Relaxed structures from a DFT study of the etch step Br2(g) → Br (on 1 Hf) + Br (on 2 Hf and 1 O) (Br2 breaking its Br-Br bond) on bare amorphous HfO2

They can include metastable forms and reference structures, such as a clean host or a free molecule. Learned potentials proposed many of the starting structures, and made any amorphous part.

A slab (Br2H6Hf28O59), relaxed in r2SCAN+rVV10 with the first 49 atoms held:
95
Lattice="11.0452 0 0 -0.3012 10.8186 0 0 0 27.5" pbc="T T F"
H 3.936 6.808 6
O 4.147 7.473 6.655
H 0.503 1.544 7.021
H 2.618 3.776 7.005
O 1.034 0.885 7.479
O 1.971 3.436 7.627
H 6.892 8.544 7.691
O 1.544 9.102 7.869
O 9.528 8.735 8.066
Hf 3.057 7.979 8.209
H 4.377 10.627 8.22
O 2.018 6.307 8.3
O 4.565 9.685 8.312
O 6.901 8.257 8.61
Hf -0.088 9.996 8.559
O 10.165 4.413 8.75
Hf 2.333 1.742 8.914
O 4.261 1.958 8.916
Hf 1.026 4.792 8.981
H 6.879 6.044 8.958
O 9.872 0.572 9.287
O 6.962 5.309 9.578
O 7.571 2.533 9.751
Hf 8.725 8.243 9.782
O 1.72 0.124 9.932
Hf 5.617 9.168 10.042
O 1.548 3.061 10.13
Hf 8.717 4.309 10.109
O 3.958 7.954 10.117
Hf 5.618 2.347 10.356
O 9.403 6.454 10.389
O 10.53 9.066 10.431
O 5.564 0.263 10.567
Hf 8.797 1.012 10.78
O 7.66 9.826 10.836
O 0.983 5.385 10.872
O 5.046 4.194 10.951
O 6.887 7.56 10.973
O 9.74 2.813 11.215
Hf 6.206 5.764 11.69
O 1.466 8.172 11.661
Hf 0.733 10.249 11.7
Hf -0.152 6.857 11.828
Hf 0.517 3.438 11.92
O 7.726 4.499 11.956
O 4.279 2.079 12.061
O 6.846 1.814 12.203
Hf 3.387 7.977 12.179
O 5.192 9.052 12.168
O 9.952 0.176 12.29
O 4.137 6.126 12.34
O 0.99 1.497 12.377
O 2.831 10.191 12.496
Hf 5.111 0.282 12.63
O 10.288 5.045 12.588
Hf 3.97 3.957 12.733
Hf 7.379 8.723 12.752
O 9.421 8.079 12.853
O 1.996 4.173 13.196
O 6.746 6.898 13.415
O 5.717 4.434 13.643
O 6.66 10.437 13.585
Hf 7.398 3.088 13.655
O 0.483 9.899 13.775
O 0.494 6.809 13.889
Hf 10.746 1.026 14.028
O -0.079 3.119 14.205
O 3.065 8.142 14.259
O 8.75 1.654 14.405
O 4.441 0.332 14.505
O 3.755 2.97 14.576
Hf 10.306 5.106 14.566
O 8.341 4.689 14.698
Hf 10.239 8.563 14.807
O 7.924 8.665 14.943
Hf 2.35 10.186 14.894
O 1.555 1.247 15.09
Hf 1.887 3.286 15.089
O 6.268 2.464 15.195
Hf 7.532 6.522 15.204
Hf 1.974 6.807 15.28
Hf 7.645 10.774 15.275
O 9.681 10.44 15.451
O 3.351 5.313 15.605
O 9.543 6.762 15.608
Hf 5.042 4.176 15.811
O 0.835 5.016 15.831
O 0.992 8.435 15.934
Hf 4.937 1.063 16.338
O 6.24 5.714 16.361
O 6.647 0.125 16.701
O 3.124 10.598 16.66
O 4.532 2.841 17.165
Br 1.037 3.312 17.792
Br 1.429 1.364 18.975

A slab (Br2H6Hf28O59), relaxed in r2SCAN+rVV10 with the first 49 atoms held:
95
Lattice="11.0452 0 0 -0.3012 10.8186 0 0 0 27.5" pbc="T T F"
H 3.936 6.808 6
O 4.147 7.473 6.655
H 0.503 1.544 7.021
H 2.618 3.776 7.005
O 1.034 0.885 7.479
O 1.971 3.436 7.627
H 6.892 8.544 7.691
O 1.544 9.102 7.869
O 9.528 8.735 8.066
Hf 3.057 7.979 8.209
H 4.377 10.627 8.22
O 2.018 6.307 8.3
O 4.565 9.685 8.312
O 6.901 8.257 8.61
Hf -0.088 9.996 8.559
O 10.165 4.413 8.75
Hf 2.333 1.742 8.914
O 4.261 1.958 8.916
Hf 1.026 4.792 8.981
H 6.879 6.044 8.958
O 9.872 0.572 9.287
O 6.962 5.309 9.578
O 7.571 2.533 9.751
Hf 8.725 8.243 9.782
O 1.72 0.124 9.932
Hf 5.617 9.168 10.042
O 1.548 3.061 10.13
Hf 8.717 4.309 10.109
O 3.958 7.954 10.117
Hf 5.618 2.347 10.356
O 9.403 6.454 10.389
O 10.53 9.066 10.431
O 5.564 0.263 10.567
Hf 8.797 1.012 10.78
O 7.66 9.826 10.836
O 0.983 5.385 10.872
O 5.046 4.194 10.951
O 6.887 7.56 10.973
O 9.74 2.813 11.215
Hf 6.206 5.764 11.69
O 1.466 8.172 11.661
Hf 0.733 10.249 11.7
Hf -0.152 6.857 11.828
Hf 0.517 3.438 11.92
O 7.726 4.499 11.956
O 4.279 2.079 12.061
O 6.846 1.814 12.203
Hf 3.387 7.977 12.179
O 5.192 9.052 12.168
O 9.957 0.183 12.288
O 4.146 6.128 12.336
O 1.003 1.498 12.38
O 2.831 10.182 12.494
Hf 5.107 0.281 12.633
O 10.282 5.047 12.588
Hf 3.972 3.96 12.718
O 9.432 8.09 12.837
Hf 7.381 8.726 12.755
O 1.998 4.183 13.18
O 6.759 6.899 13.435
O 5.714 4.426 13.639
O 6.653 10.442 13.591
Hf 7.396 3.091 13.657
O 0.485 9.91 13.777
O 0.496 6.801 13.886
Hf 10.748 1.037 14.029
O -0.083 3.123 14.17
O 3.052 8.123 14.266
O 8.746 1.663 14.411
O 4.423 0.306 14.511
O 3.748 2.95 14.537
Hf 10.295 5.105 14.569
O 8.322 4.695 14.732
Hf 10.228 8.578 14.797
O 7.948 8.685 14.906
Hf 2.328 10.165 14.903
Hf 1.882 3.325 15.047
O 1.535 1.277 15.129
O 6.256 2.448 15.198
Hf 7.53 6.545 15.244
Hf 1.948 6.791 15.284
Hf 7.644 10.779 15.281
O 9.685 10.458 15.439
O 3.319 5.266 15.564
O 9.549 6.771 15.575
Hf 5.01 4.119 15.787
O 0.824 4.962 15.826
O 0.987 8.439 15.926
Hf 4.907 1.022 16.34
O 6.179 5.669 16.364
O 6.625 0.105 16.696
O 3.098 10.57 16.672
O 4.451 2.808 17.138
Br 7.203 7.398 17.906
Br 8.711 9.062 18.556

A slab (Br2H6Hf28O59), relaxed in r2SCAN+rVV10 with the first 49 atoms held:
95
Lattice="11.0452 0 0 -0.3012 10.8186 0 0 0 27.5" pbc="T T F"
H 3.936 6.808 6
O 4.147 7.473 6.655
H 0.503 1.544 7.021
H 2.618 3.776 7.005
O 1.034 0.885 7.479
O 1.971 3.436 7.627
H 6.892 8.544 7.691
O 1.544 9.102 7.869
O 9.528 8.735 8.066
Hf 3.057 7.979 8.209
H 4.377 10.627 8.22
O 2.018 6.307 8.3
O 4.565 9.685 8.312
O 6.901 8.257 8.61
Hf -0.088 9.996 8.559
O 10.165 4.413 8.75
Hf 2.333 1.742 8.914
O 4.261 1.958 8.916
Hf 1.026 4.792 8.981
H 6.879 6.044 8.958
O 9.872 0.572 9.287
O 6.962 5.309 9.578
O 7.571 2.533 9.751
Hf 8.725 8.243 9.782
O 1.72 0.124 9.932
Hf 5.617 9.168 10.042
O 1.548 3.061 10.13
Hf 8.717 4.309 10.109
O 3.958 7.954 10.117
Hf 5.618 2.347 10.356
O 9.403 6.454 10.389
O 10.53 9.066 10.431
O 5.564 0.263 10.567
Hf 8.797 1.012 10.78
O 7.66 9.826 10.836
O 0.983 5.385 10.872
O 5.046 4.194 10.951
O 6.887 7.56 10.973
O 9.74 2.813 11.215
Hf 6.206 5.764 11.69
O 1.466 8.172 11.661
Hf 0.733 10.249 11.7
Hf -0.152 6.857 11.828
Hf 0.517 3.438 11.92
O 7.726 4.499 11.956
O 4.279 2.079 12.061
O 6.846 1.814 12.203
Hf 3.387 7.977 12.179
O 5.192 9.052 12.168
O 9.949 0.182 12.289
O 4.146 6.129 12.333
O 0.995 1.495 12.379
O 2.826 10.188 12.496
Hf 5.105 0.282 12.631
O 10.302 5.054 12.602
Hf 3.988 3.959 12.734
O 9.418 8.085 12.847
Hf 7.373 8.724 12.751
O 2.012 4.157 13.172
O 6.751 6.896 13.416
Hf 7.415 3.095 13.648
O 5.735 4.433 13.637
O 6.658 10.441 13.583
O 0.472 9.913 13.769
O 0.484 6.826 13.925
Hf 10.742 1.034 14.027
O -0.077 3.124 14.173
O 3.056 8.131 14.265
O 8.748 1.658 14.408
O 4.442 0.301 14.51
O 3.776 2.935 14.556
Hf 10.336 5.123 14.587
O 8.36 4.696 14.697
Hf 10.217 8.57 14.793
O 7.924 8.666 14.938
Hf 2.324 10.178 14.897
Hf 1.902 3.303 15.034
O 1.533 1.269 15.119
O 6.282 2.479 15.204
Hf 7.54 6.516 15.204
Hf 2.014 6.778 15.317
Hf 7.633 10.78 15.275
O 9.668 10.445 15.447
O 3.383 5.291 15.455
O 9.551 6.774 15.633
Hf 5.062 4.162 15.792
O 0.88 4.947 15.823
O 0.999 8.538 15.909
Hf 4.908 1.063 16.329
O 6.244 5.708 16.355
O 6.624 0.132 16.695
O 3.09 10.619 16.668
O 4.479 2.851 17.142
Br 2.259 7.556 17.91
Br 3.574 6.064 19.15

A slab (Br2H6Hf28O59), relaxed in r2SCAN+rVV10 with the first 49 atoms held:
95
Lattice="11.0452 0 0 -0.3012 10.8186 0 0 0 27.5" pbc="T T F"
H 3.936 6.808 6
O 4.147 7.473 6.655
H 0.503 1.544 7.021
H 2.618 3.776 7.005
O 1.034 0.885 7.479
O 1.971 3.436 7.627
H 6.892 8.544 7.691
O 1.544 9.102 7.869
O 9.528 8.735 8.066
Hf 3.057 7.979 8.209
H 4.377 10.627 8.22
O 2.018 6.307 8.3
O 4.565 9.685 8.312
O 6.901 8.257 8.61
Hf -0.088 9.996 8.559
O 10.165 4.413 8.75
Hf 2.333 1.742 8.914
O 4.261 1.958 8.916
Hf 1.026 4.792 8.981
H 6.879 6.044 8.958
O 9.872 0.572 9.287
O 6.962 5.309 9.578
O 7.571 2.533 9.751
Hf 8.725 8.243 9.782
O 1.72 0.124 9.932
Hf 5.617 9.168 10.042
O 1.548 3.061 10.13
Hf 8.717 4.309 10.109
O 3.958 7.954 10.117
Hf 5.618 2.347 10.356
O 9.403 6.454 10.389
O 10.53 9.066 10.431
O 5.564 0.263 10.567
Hf 8.797 1.012 10.78
O 7.66 9.826 10.836
O 0.983 5.385 10.872
O 5.046 4.194 10.951
O 6.887 7.56 10.973
O 9.74 2.813 11.215
Hf 6.206 5.764 11.69
O 1.466 8.172 11.661
Hf 0.733 10.249 11.7
Hf -0.152 6.857 11.828
Hf 0.517 3.438 11.92
O 7.726 4.499 11.956
O 4.279 2.079 12.061
O 6.846 1.814 12.203
Hf 3.387 7.977 12.179
O 5.192 9.052 12.168
O 9.959 0.181 12.286
O 4.142 6.127 12.338
O 1 1.499 12.391
O 2.83 10.183 12.499
Hf 5.114 0.284 12.631
O 10.289 5.048 12.59
Hf 3.972 3.955 12.733
O 9.418 8.088 12.849
Hf 7.376 8.724 12.752
O 2 4.191 13.184
O 6.747 6.897 13.416
O 5.717 4.431 13.642
O 6.666 10.443 13.578
Hf 7.399 3.091 13.652
O 0.484 9.906 13.776
O 0.481 6.826 13.889
Hf 10.739 1.035 14.023
O -0.069 3.127 14.195
O 3.064 8.124 14.264
O 8.751 1.66 14.399
O 4.448 0.296 14.508
O 3.748 2.956 14.573
Hf 10.3 5.113 14.572
O 8.331 4.691 14.707
Hf 10.229 8.566 14.799
O 7.918 8.67 14.941
Hf 2.356 10.142 14.888
O 1.549 1.239 15.11
Hf 1.888 3.361 15.093
O 6.265 2.452 15.185
Hf 7.521 6.524 15.209
Hf 1.951 6.795 15.29
Hf 7.638 10.781 15.275
O 9.676 10.445 15.444
O 3.324 5.266 15.58
O 9.535 6.771 15.607
Hf 5.044 4.159 15.804
O 0.833 5.029 15.812
O 0.996 8.444 15.926
Hf 4.924 1.054 16.336
O 6.215 5.72 16.351
O 6.634 0.115 16.697
O 3.095 10.608 16.657
O 4.542 2.837 17.164
Br 0.959 2.043 17.407
Br 0.435 3.41 19.243

A slab (Br2H6Hf28O59), relaxed in r2SCAN+rVV10 with the first 49 atoms held:
95
Lattice="11.0452 0 0 -0.3012 10.8186 0 0 0 27.5" pbc="T T F"
H 3.936 6.808 6
O 4.147 7.473 6.655
H 0.503 1.544 7.021
H 2.618 3.776 7.005
O 1.034 0.885 7.479
O 1.971 3.436 7.627
H 6.892 8.544 7.691
O 1.544 9.102 7.869
O 9.528 8.735 8.066
Hf 3.057 7.979 8.209
H 4.377 10.627 8.22
O 2.018 6.307 8.3
O 4.565 9.685 8.312
O 6.901 8.257 8.61
Hf -0.088 9.996 8.559
O 10.165 4.413 8.75
Hf 2.333 1.742 8.914
O 4.261 1.958 8.916
Hf 1.026 4.792 8.981
H 6.879 6.044 8.958
O 9.872 0.572 9.287
O 6.962 5.309 9.578
O 7.571 2.533 9.751
Hf 8.725 8.243 9.782
O 1.72 0.124 9.932
Hf 5.617 9.168 10.042
O 1.548 3.061 10.13
Hf 8.717 4.309 10.109
O 3.958 7.954 10.117
Hf 5.618 2.347 10.356
O 9.403 6.454 10.389
O 10.53 9.066 10.431
O 5.564 0.263 10.567
Hf 8.797 1.012 10.78
O 7.66 9.826 10.836
O 0.983 5.385 10.872
O 5.046 4.194 10.951
O 6.887 7.56 10.973
O 9.74 2.813 11.215
Hf 6.206 5.764 11.69
O 1.466 8.172 11.661
Hf 0.733 10.249 11.7
Hf -0.152 6.857 11.828
Hf 0.517 3.438 11.92
O 7.726 4.499 11.956
O 4.279 2.079 12.061
O 6.846 1.814 12.203
Hf 3.387 7.977 12.179
O 5.192 9.052 12.168
O 9.93 0.179 12.291
O 4.165 6.124 12.331
O 0.973 1.495 12.361
O 2.82 10.19 12.452
Hf 5.075 0.27 12.629
O 10.314 5.061 12.617
Hf 7.383 8.725 12.747
Hf 4.009 3.95 12.755
O 9.429 8.08 12.855
O 2.037 4.089 13.154
O 6.764 6.893 13.419
Hf 7.441 3.103 13.635
O 5.755 4.406 13.649
O 6.671 10.45 13.568
O 0.468 9.934 13.764
O 0.516 6.826 13.937
Hf 10.735 1.05 14.015
O -0.076 3.146 14.189
O 3.065 8.127 14.256
O 8.745 1.664 14.408
O 4.45 0.16 14.522
O 3.811 2.807 14.604
Hf 10.361 5.143 14.605
O 8.377 4.721 14.691
Hf 10.25 8.581 14.801
O 7.927 8.69 14.93
Hf 2.266 10.187 14.945
Hf 1.923 3.315 15.029
O 1.5 1.286 15.074
O 6.325 2.466 15.229
O 3.386 5.217 15.236
Hf 7.559 6.548 15.212
Hf 7.62 10.795 15.251
Hf 2.049 6.822 15.352
O 9.649 10.459 15.435
O 9.566 6.795 15.643
Hf 5.081 4.21 15.763
O 0.924 4.974 15.847
O 1.021 8.546 15.887
Hf 4.8 1.192 16.243
O 6.27 5.708 16.352
O 3.222 0.08 16.668
O 6.51 0.065 16.672
O 4.471 2.954 17.142
Br 5.195 8.897 17.207
Br 3.58 7.142 17.794
